Relaxed surfaces of AgTlZn2Se4 (I-42m)

Miller indices refer to the conventional cell with roughly a = 5.9 Å, c = 11.6 Å. A slab's termination, or an adsorbate's site, needn't be the most stable one. Unless it was free, the lattice is the bulk crystal's, which may come from another functional.

A (102) slab (5 Ag, 20 Se, 5 Tl and 10 Zn atoms), relaxed in r2SCAN:
40
Lattice="5.8756 0 0 0 16.7563 0 0 0 23.0258" pbc="T T F"
Se 4.6 2.008 6.925
Se 4.524 10.324 7.1
Se 4.214 14.949 7.195
Se 4.307 6.434 7.406
Ag 5.367 12.718 7.65
Tl 5.572 4.173 7.922
Zn 5.567 16.75 7.861
Zn 5.593 8.401 8.001
Ag 3.273 2.179 9.185
Se 1.616 0.069 9.306
Tl 3.056 10.686 9.258
Zn 3.072 14.767 9.298
Se 1.602 8.373 9.441
Se 1.493 12.838 9.354
Zn 2.987 6.353 9.498
Se 1.639 4.287 9.689
Zn 0.097 12.752 11.363
Se 4.436 14.693 11.421
Tl 0.114 0.137 11.513
Se 4.496 6.27 11.461
Ag 5.845 8.515 11.513
Se 4.436 2.337 11.605
Se 4.496 10.76 11.565
Zn 0.097 4.279 11.663
Se 1.639 12.743 13.337
Zn 2.987 10.677 13.528
Se 1.602 8.657 13.585
Se 1.616 0.205 13.72
Zn 3.072 2.264 13.728
Se 1.493 4.192 13.671
Tl 3.056 6.344 13.768
Ag 3.273 14.851 13.841
Zn 5.593 8.629 15.025
Tl 5.572 12.857 15.103
Zn 5.567 0.28 15.164
Ag 5.367 4.312 15.376
Se 4.307 10.596 15.62
Se 4.214 2.081 15.831
Se 4.524 6.706 15.926
Se 4.6 15.022 16.1

A (111) slab (12 Ag, 48 Se, 12 Tl and 24 Zn atoms), relaxed in r2SCAN with the first 36 atoms held:
96
Lattice="13.3118 0 0 5.1868 15.7886 0 0 0 26.1723" pbc="T T F"
Se 11.197 2.917 11.124
Se 12.472 6.8 11.124
Se 13.79 10.811 11.124
Se 15.066 14.694 11.124
Tl 12.015 0.426 11.665
Ag 13.312 4.373 11.665
Tl 14.609 8.32 11.665
Ag 15.905 12.267 11.665
Se 7.495 1.911 12.174
Se 8.771 5.865 12.238
Se 10.089 9.805 12.174
Se 11.364 13.759 12.238
Zn 9.336 3.493 12.646
Zn 10.632 7.44 12.646
Zn 11.929 11.387 12.646
Zn 13.226 15.334 12.646
Se 3.223 1.092 13.086
Se 4.541 5.104 13.086
Se 5.817 8.986 13.086
Se 7.134 12.998 13.086
Tl 5.359 2.613 13.627
Ag 6.656 6.56 13.627
Tl 7.953 10.507 13.627
Ag 9.249 14.454 13.627
Se 14.151 4.097 14.136
Se 16.745 11.992 14.136
Se 12.833 0.157 14.2
Se 15.427 8.052 14.2
Zn 1.383 1.732 14.608
Zn 2.68 5.679 14.608
Zn 3.976 9.627 14.608
Zn 5.273 13.574 14.608
Se 9.879 3.279 15.048
Se 11.197 7.29 15.048
Se 12.472 11.173 15.048
Se 13.79 15.184 15.048
Se 14.805 10.39 7.056
Se 16.165 14.466 7.065
Tl 2.148 1.769 7.607
Se 8.735 1.56 7.965
Se 11.263 9.411 8.011
Tl 16.511 12.076 8.075
Se 9.961 5.493 8.195
Se 12.618 13.372 8.192
Ag 15.815 8.645 8.434
Ag 18.017 15.28 8.43
Zn 13.002 10.954 8.728
Zn 14.356 15.08 8.732
Zn 9.974 3.219 9.05
Se 5.792 4.566 9.101
Zn 11.316 7.322 9.057
Se 7.119 8.682 9.098
Se 8.366 12.508 9.079
Se 4.566 0.784 9.217
Ag 6.776 2.192 9.538
Ag 9.277 10.095 9.55
Tl 10.494 13.985 9.634
Tl 7.795 6.191 9.68
Se 2.026 3.689 10.028
Se 4.72 11.576 10.217
Se 3.524 7.491 10.343
Se 6.191 15.572 10.359
Zn 3.989 4.974 10.648
Zn 6.674 13.105 10.648
Zn 5.366 9.168 10.651
Zn 2.864 1.566 10.759
Tl 11.988 4.796 15.567
Tl 14.59 12.695 15.564
Ag 10.769 0.882 15.67
Ag 13.419 8.708 15.878
Zn 9.04 7.729 15.967
Zn 10.433 11.971 15.97
Zn 11.645 15.684 15.989
Se 6.131 2.294 16.235
Se 7.278 6.221 16.289
Se 8.727 10.204 16.259
Se 9.822 14.218 16.329
Zn 8.087 3.928 16.599
Ag 3.756 3.133 16.938
Ag 6.324 11.066 16.928
Se 1.842 1.425 17.009
Se 3.274 5.636 16.978
Se 4.473 9.321 16.977
Se 5.859 13.576 16.999
Zn 13.256 2.519 17.836
Zn 14.503 6.378 17.833
Zn 15.697 10.027 17.848
Zn 16.997 13.929 17.806
Se 11.544 0.641 18.212
Se 12.639 4.771 18.197
Se 15.171 12.458 18.192
Se 13.91 8.593 18.45
Tl 5.443 6.96 18.588
Tl 7.985 14.894 18.684
Se 8.941 3.453 18.851
Se 9.262 1.199 18.969

A (103) slab (8 Ag, 32 Se, 8 Tl and 16 Zn atoms), relaxed in r2SCAN with the first 22 atoms held:
64
Lattice="11.0443 0 0 3.1258 11.3279 0 0 0 27.5845" pbc="T T F"
Se 4.801 0.174 11.592
Se 6.364 5.838 11.592
Ag 8.022 3.881 12.144
Ag 9.585 9.545 12.144
Se 10.45 4.711 12.696
Se 12.013 10.374 12.696
Zn 0.937 2.789 12.968
Zn 2.5 8.453 12.968
Se 3.212 3.71 13.267
Se 4.775 9.374 13.267
Tl 4.897 1.696 13.792
Tl 6.459 7.36 13.792
Se 7.375 2.561 14.317
Se 8.938 8.225 14.317
Zn 8.856 0.604 14.616
Zn 10.419 6.268 14.616
Se 11.156 1.468 14.888
Se 12.719 7.132 14.888
Ag 3.334 5.175 15.44
Ag 4.897 10.839 15.44
Se 4.198 0.34 15.992
Se 5.761 6.004 15.992
Se 5.603 0.189 7.629
Tl 2.708 0.415 7.644
Se 10.597 4.704 8.117
Se 6.369 5.091 8.098
Se 12.403 10.15 8.183
Zn 10.042 9.821 8.608
Zn 8.422 3.985 8.786
Se 4.586 3.797 9.135
Ag 11.756 2.795 9.186
Ag 3.135 8.649 9.249
Se 5.643 9.176 9.177
Zn 5.646 1.522 9.612
Zn 6.86 7.145 9.614
Se 9.218 7.991 9.959
Se 7.925 2.176 10.217
Tl 9.717 0.16 10.399
Tl 11.066 6.075 10.424
Se 1.111 1.186 11.037
Se 2.524 6.865 11.023
Zn 5.733 10.426 11.243
Zn 4.105 4.941 11.307
Zn 7.225 4.082 16.273
Zn 8.7 9.626 16.335
Se 11.082 10.55 16.502
Se 9.521 5.009 16.594
Tl 11.007 2.889 17.186
Tl 12.899 8.58 17.158
Se 2.544 3.627 17.345
Se 4.424 9.337 17.639
Zn 4.176 1.928 17.971
Zn 6.031 7.385 17.973
Ag 10.169 6.837 18.377
Se 8.156 8.467 18.395
Ag 8.766 0.465 18.497
Se 6.234 3.351 18.453
Zn 3 5.462 18.754
Zn 4.648 11.318 19.001
Se 12.505 7.155 19.387
Se 10.754 1.56 19.479
Se 5.335 5.378 19.471
Tl 9.237 10.81 19.874
Se 3.528 0.769 19.968
